Cd3SnAt8 (Pm)

This crystal was built from PbAt2 (R-3m; itself a constructed crystal) by replacing Pb by Cd, then replacing 25% of the Cd by Sn in an ordered pattern.

How was it computed?
We optimised the atoms and lattice with plane-wave r2SCAN+rVV10 in our DFT code, keeping the symmetry. We then ran the hybrid HSE06 (VASP) on the result. For comparison we relaxed it with rVV10 (our DFT code).

Computing times, on virtual CPUs of a shared AMD EPYC server
Method | k-points | One run
r2SCAN+rVV10 (our DFT code) | 6×3×2 | 1.8 min on 4 CPUs
rVV10 (our DFT code) | 6×3×2 | 2.3 min on 2 CPUs
DD-r2SCANH (our DFT code) | 3×2×1 | 1.9 min on 4 CPUs
HSE06 (VASP) | 4×2×1 | not given
One run is the wall time to compute the 12-atom cell from scratch, at fixed geometry with those k-points, plus any analysis of its bands, orbitals and charges, which differs between methods. One run of DD-r2SCANH (our DFT code) leaves out the run for its permittivity. Semilocal runs correct the energies, forces and stresses of HSE06 (VASP) for a coarse k-mesh, and a single run's time leaves them out.

Spin-orbit coupling splits the 6p bands of At by 2 eV or more, so the gaps, masses and densities of states of a method without it are rough. The HSE06 k-mesh is coarse, which can put its gap about 0.05 eV off.

What does the calculation predict?
Property | Method and value
Band gap (eV) | r2SCAN+rVV10 gives 1.22, HSE06 gives 1.57, rVV10 gives 0.80
Formation energy (eV/atom) | r2SCAN+rVV10 gives −0.734, rVV10 gives −0.593
Volume per atom (Å³) | r2SCAN+rVV10 gives 39.66, rVV10 gives 40.50
Bulk modulus (GPa) | r2SCAN+rVV10 gives 18, rVV10 gives 20

In r2SCAN+rVV10 the gap is indirect; the valence edge is mainly At p; the conduction edge is mainly Cd s and At p.

What is known of its stability?
At 0 K, rVV10 finds no imaginary vibration at the zone centre. Its r2SCAN+rVV10 energy of mixing from CdAt2 and SnAt2 in the R-3m structure is +6 meV/atom.

Where are the atoms?
The crystal is monoclinic (Pm). Its primitive cell in extended XYZ format, in Å:
12
Lattice="-2.1938 -3.7997 0 -6.6058 3.8138 -0.0031 2.1972 -1.2685 -14.2193" pbc="T T T"
Sn -4.408 2.545 -10.667
Cd -2.2 -1.263 -10.668
Cd 0.003 -0.002 -3.539
Cd -4.404 0.01 -3.568
At -4.412 2.547 -5.333
At -2.188 -1.27 -5.32
At -0.092 0.053 -8.821
At -4.318 -0.04 -8.736
At -0.084 -2.485 -12.601
At -2.121 1.224 -12.514
At -6.599 1.277 -1.767
At -2.209 1.276 -1.8